Relaxed crystal structures

RbPrCdSe3 (Cmcm), relaxed in r2SCAN+rVV10:
{"group": "Cmcm", "cell": {"a": 4.36, "b": 15.018, "c": 11.401}, "sites": [["Rb", "4c", 0, 0.2548, 0.25], ["Pr", "4a", 0, 0, 0], ["Cd", "4c", 0, 0.539, 0.25], ["Se", "4c", 0, 0.9322, 0.25], ["Se", "8f", 0, 0.3694, 0.556]]}

RbPrCdS3 (Cmcm), relaxed in r2SCAN+rVV10:
{"group": "Cmcm", "cell": {"a": 4.238, "b": 14.518, "c": 11.069}, "sites": [["Rb", "4c", 0, 0.2584, 0.25], ["Pr", "4a", 0, 0, 0], ["Cd", "4c", 0, 0.5402, 0.25], ["S", "4c", 0, 0.9367, 0.25], ["S", "8f", 0, 0.3727, 0.5568]]}

RbPrZnS3 (Cmcm), relaxed in r2SCAN+rVV10:
{"group": "Cmcm", "cell": {"a": 4.113, "b": 14.4, "c": 10.963}, "sites": [["Rb", "4c", 0, 0.2591, 0.25], ["Pr", "4a", 0, 0, 0], ["Zn", "4c", 0, 0.5406, 0.25], ["S", "4c", 0, 0.9435, 0.25], ["S", "8f", 0, 0.3744, 0.5723]]}

CsPrCdS3 (Cmcm), relaxed in r2SCAN+rVV10:
{"group": "Cmcm", "cell": {"a": 4.253, "b": 15.25, "c": 11.086}, "sites": [["Cs", "4c", 0, 0.2609, 0.25], ["Pr", "4a", 0, 0, 0], ["Cd", "4c", 0, 0.5425, 0.25], ["S", "4c", 0, 0.9439, 0.25], ["S", "8f", 0, 0.3782, 0.5536]]}

CsPrZnS3 (Cmcm), relaxed in r2SCAN+rVV10:
{"group": "Cmcm", "cell": {"a": 4.127, "b": 15.204, "c": 10.965}, "sites": [["Cs", "4c", 0, 0.2616, 0.25], ["Pr", "4a", 0, 0, 0], ["Zn", "4c", 0, 0.5417, 0.25], ["S", "4c", 0, 0.9497, 0.25], ["S", "8f", 0, 0.3803, 0.5697]]}

CsPrMgS3 (Cmcm), relaxed in r2SCAN+rVV10:
{"group": "Cmcm", "cell": {"a": 4.225, "b": 15.185, "c": 11.195}, "sites": [["Cs", "4c", 0, 0.2627, 0.25], ["Pr", "4a", 0, 0, 0], ["Mg", "4c", 0, 0.5411, 0.25], ["S", "4c", 0, 0.9516, 0.25], ["S", "8f", 0, 0.381, 0.563]]}

CsPrGaPS2 (Cmcm), relaxed in r2SCAN+rVV10:
{"group": "Cmcm", "cell": {"a": 4.075, "b": 15.608, "c": 11.203}, "sites": [["Cs", "4c", 0, 0.2564, 0.25], ["Pr", "4a", 0, 0, 0], ["Ga", "4c", 0, 0.5289, 0.25], ["P", "4c", 0, 0.9423, 0.25], ["S", "8f", 0, 0.3845, 0.58]]}

CsPrGaPS2 (C2/m), relaxed in r2SCAN+rVV10:
{"group": "C2/m", "cell": {"a": 15.656, "b": 4.074, "c": 11.222, "beta": 93.76}, "sites": [["Cs", "4i", 0.256, 0, 0.2708], ["Pr", "2a", 0, 0, 0], ["Pr", "2c", 0, 0, 0.5], ["Ga", "4i", 0.5276, 0, 0.2533], ["P", "4i", 0.9412, 0, 0.2453], ["S", "4i", 0.3845, 0, 0.5691], ["S", "4i", 0.3857, 0, 0.9074]]}

BaPrCuS3 (Cmcm), relaxed in r2SCAN+rVV10:
{"group": "Cmcm", "cell": {"a": 4.094, "b": 13.454, "c": 10.622}, "sites": [["Ba", "4c", 0, 0.2562, 0.25], ["Pr", "4a", 0, 0, 0], ["Cu", "4c", 0, 0.5327, 0.25], ["S", "4c", 0, 0.9325, 0.25], ["S", "8f", 0, 0.3636, 0.5734]]}

CsPrCoS3 (Cmcm), relaxed in r2SCAN+rVV10:
{"group": "Cmcm", "cell": {"a": 4.091, "b": 15.185, "c": 10.94}, "sites": [["Cs", "4c", 0, 0.2621, 0.25], ["Pr", "4a", 0, 0, 0], ["Co", "4c", 0, 0.5358, 0.25], ["S", "4c", 0, 0.951, 0.25], ["S", "8f", 0, 0.3818, 0.5754]]}

BaPrCuS3 (Pnma), relaxed in r2SCAN+rVV10:
{"group": "Pnma", "cell": {"a": 10.703, "b": 4.091, "c": 13.377}, "sites": [["Ba", "4c", 0.2799, 0.25, 0.0065], ["Pr", "4c", 0.0132, 0.25, 0.7644], ["Cu", "4c", 0.2357, 0.25, 0.282], ["S", "4c", 0.2577, 0.25, 0.6831], ["S", "4c", 0.5534, 0.25, 0.1223], ["S", "4c", 0.9029, 0.25, 0.1055]]}

RaPrCuS3 (Cmcm), relaxed in r2SCAN+rVV10:
{"group": "Cmcm", "cell": {"a": 4.131, "b": 13.792, "c": 10.632}, "sites": [["Ra", "4c", 0, 0.2578, 0.25], ["Pr", "4a", 0, 0, 0], ["Cu", "4c", 0, 0.5348, 0.25], ["S", "4c", 0, 0.9372, 0.25], ["S", "8f", 0, 0.3667, 0.5706]]}

CsPrZnSeS2 (Cmcm), relaxed in r2SCAN+rVV10:
{"group": "Cmcm", "cell": {"a": 4.169, "b": 15.573, "c": 11.212}, "sites": [["Cs", "4c", 0, 0.2501, 0.25], ["Pr", "4a", 0, 0, 0], ["Zn", "4c", 0, 0.5363, 0.25], ["Se", "4c", 0, 0.9382, 0.25], ["S", "8f", 0, 0.3862, 0.5746]]}

CsPrZnSeS2 (Pnma), relaxed in r2SCAN+rVV10:
{"group": "Pnma", "cell": {"a": 11.261, "b": 4.162, "c": 15.539}, "sites": [["Cs", "4c", 0.2852, 0.25, 0.0002], ["Pr", "4c", 0.027, 0.25, 0.7578], ["Zn", "4c", 0.2212, 0.25, 0.2842], ["Se", "4c", 0.2746, 0.25, 0.6865], ["S", "4c", 0.5437, 0.25, 0.1412], ["S", "4c", 0.8909, 0.25, 0.1327]]}

RbPrZnS3 (Pnma), relaxed in r2SCAN+rVV10:
{"group": "Pnma", "cell": {"a": 11.336, "b": 4.211, "c": 12.277}, "sites": [["Rb", "4c", 0.3359, 0.25, -0.0052], ["Pr", "4c", 0.4769, 0.25, 0.3313], ["Zn", "4c", 0.2558, 0.25, 0.7056], ["S", "4c", 0.2122, 0.25, 0.2945], ["S", "4c", 0.3883, 0.25, 0.5593], ["S", "4c", 0.0556, 0.25, 0.6768]]}

RbPrZnS3 (Pnma), relaxed in r2SCAN+rVV10:
{"group": "Pnma", "cell": {"a": 8.605, "b": 3.905, "c": 17.829}, "sites": [["Rb", "4c", 0.2453, 0.25, 0.0338], ["Pr", "4c", 0.068, 0.25, 0.7824], ["Zn", "4c", 0.136, 0.25, 0.3603], ["S", "4c", 0.002, 0.25, 0.619], ["S", "4c", 0.1936, 0.25, 0.2271], ["S", "4c", 0.3913, 0.25, 0.399]]}

RaPrCuS3 (Pnma), relaxed in r2SCAN+rVV10:
{"group": "Pnma", "cell": {"a": 8.476, "b": 3.99, "c": 17.023}, "sites": [["Ra", "4c", 0.2548, 0.25, 0.0353], ["Pr", "4c", 0.0798, 0.25, 0.78], ["Cu", "4c", 0.131, 0.25, 0.3585], ["S", "4c", -0.0021, 0.25, 0.6136], ["S", "4c", 0.1896, 0.25, 0.2241], ["S", "4c", 0.3896, 0.25, 0.406]]}

RaPrCuS3 (Pnma), relaxed in r2SCAN+rVV10:
{"group": "Pnma", "cell": {"a": 14.152, "b": 4.128, "c": 10.798}, "sites": [["Ra", "4c", 0.2241, 0.25, 0.0234], ["Pr", "4c", 0.0167, 0.25, 0.3306], ["Cu", "4c", -0.0126, 0.25, 0.9045], ["S", "4c", 0.9207, 0.25, 0.105], ["S", "4c", 0.104, 0.25, 0.5699], ["S", "4c", 0.8624, 0.25, 0.761]]}
